Relaxed crystal structures

Pb2MgTeO6 (R-3), relaxed in PBE:
{"group": "R-3", "cell": {"a": 5.746, "c": 13.92}, "sites": [["Te", "3a", 0, 0, 0], ["Mg", "3b", 0, 0, 0.5], ["Pb", "6c", 0, 0, 0.2477], ["O", "18f", 0.2017, 0.3167, 0.0813]]}

CaPb2TeO6 (P21/c), relaxed in PBE:
{"group": "P2_1/n", "cell": {"a": 5.768, "b": 6.132, "c": 8.437, "beta": 90.16}, "sites": [["Te", "2a", 0, 0, 0], ["Ca", "2d", 0, 0, 0.5], ["Pb", "4e", 0.5044, 0.9519, 0.2333], ["O", "4e", 0.0646, 0.0387, 0.2276], ["O", "4e", 0.7215, 0.1833, 0.0184], ["O", "4e", 0.1947, 0.253, 0.9539]]}

Pb2CdTeO6 (P21/c), relaxed in PBE:
{"group": "P2_1/n", "cell": {"a": 5.773, "b": 6.088, "c": 8.381, "beta": 90.27}, "sites": [["Te", "2a", 0, 0, 0], ["Cd", "2d", 0, 0, 0.5], ["Pb", "4e", 0.5058, 0.9571, 0.2384], ["O", "4e", 0.0753, 0.0419, 0.2283], ["O", "4e", 0.7177, 0.1807, 0.0233], ["O", "4e", 0.188, 0.2582, 0.9481]]}

Lu2TeO6 (P42/mnm), relaxed in PBE:
{"group": "P4_2/mnm", "cell": {"a": 4.939, "c": 9.926}, "sites": [["Te", "2a", 0, 0, 0], ["Lu", "4e", 0, 0, 0.3349], ["O", "4f", 0.2814, 0.2814, 0], ["O", "8j", 0.3155, 0.3155, 0.3513]]}

LuBiTeO6 (P-31c), relaxed in PBE:
{"group": "P-31c", "cell": {"a": 5.568, "c": 9.749}, "sites": [["Bi", "2b", 0, 0, 0], ["Lu", "2c", "1/3", "2/3", 0.25], ["Te", "2d", "2/3", "1/3", 0.25], ["O", "12i", 0.3787, 0.0355, 0.1378]]}

Lu2TeO6 (P-31c), relaxed in PBE:
{"group": "P-31c", "cell": {"a": 5.464, "c": 9.376}, "sites": [["Lu", "2b", 0, 0, 0], ["Lu", "2c", "1/3", "2/3", 0.25], ["Te", "2d", "2/3", "1/3", 0.25], ["O", "12i", 0.3667, 0.0372, 0.1336]]}

Pb3Lu2Te2O12 (P1), relaxed in PBE:
{"group": "P1", "cell": {"a": 5.836, "b": 5.85, "c": 8.251, "alpha": 89.08, "beta": 89.74, "gamma": 90.14}, "sites": [["Te", "1a", 0, 0, 0], ["Te", "1a", 0.4994, 0.4898, 0.4932], ["Lu", "1a", -0.0034, -0.0185, 0.511], ["Lu", "1a", 0.5004, 0.5138, -0.0142], ["Pb", "1a", 0.4926, 1.0158, 0.2493], ["Pb", "1a", 0.9918, 0.489, 0.2476], ["Pb", "1a", 0.4872, 0.0457, 0.7542], ["O", "1a", 0.0451, 0.0194, 0.2366], ["O", "1a", 0.4524, 0.4707, 0.2568], ["O", "1a", 0.9551, 0.9954, 0.7694], ["O", "1a", 0.5412, 0.4676, 0.7255], ["O", "1a", 0.7674, 0.2385, 0.0253], ["O", "1a", 0.7224, 0.7331, 0.4597], ["O", "1a", 0.2323, 0.7636, 0.9947], ["O", "1a", 0.2912, 0.224, 0.514], ["O", "1a", 0.2544, 0.2199, 0.9746], ["O", "1a", 0.2563, 0.7108, 0.5017], ["O", "1a", 0.7606, 0.7718, 0.0388], ["O", "1a", 0.7445, 0.2613, 0.4614]]}

Lu2TeO6 (P21212), relaxed in PBE:
{"group": "P2_12_12", "cell": {"a": 5.085, "b": 5.276, "c": 9.114}, "sites": [["Te", "2a", 0, 0, 0.2608], ["Lu", "2a", 0, 0, 0.618], ["Lu", "2b", 0, 0.5, 0.0416], ["O", "4c", 0.2054, 0.1601, 0.4129], ["O", "4c", 0.2143, 0.1638, 0.1071], ["O", "4c", 0.2267, 0.7029, 0.234]]}

LuBiTeO6 (P21212), relaxed in PBE:
{"group": "P2_12_12", "cell": {"a": 5.312, "b": 5.385, "c": 9.177}, "sites": [["Te", "2a", 0, 0, 0.2502], ["Bi", "2a", 0, 0, 0.6184], ["Lu", "2b", 0, 0.5, 0.0351], ["O", "4c", 0.1993, 0.1497, 0.4068], ["O", "4c", 0.2113, 0.168, 0.1028], ["O", "4c", 0.2138, 0.7115, 0.2214]]}

Bi2TeO6 (Cmce), relaxed in PBE:
{"group": "Cmce", "cell": {"a": 5.463, "b": 16.908, "c": 5.457}, "sites": [["Te", "4a", 0, 0, 0], ["Bi", "8f", 0, 0.3266, 0.0126], ["O", "8e", 0.25, 0.0322, 0.25], ["O", "8f", 0, 0.1086, 0.9143], ["O", "8e", 0.25, 0.2512, 0.25]]}
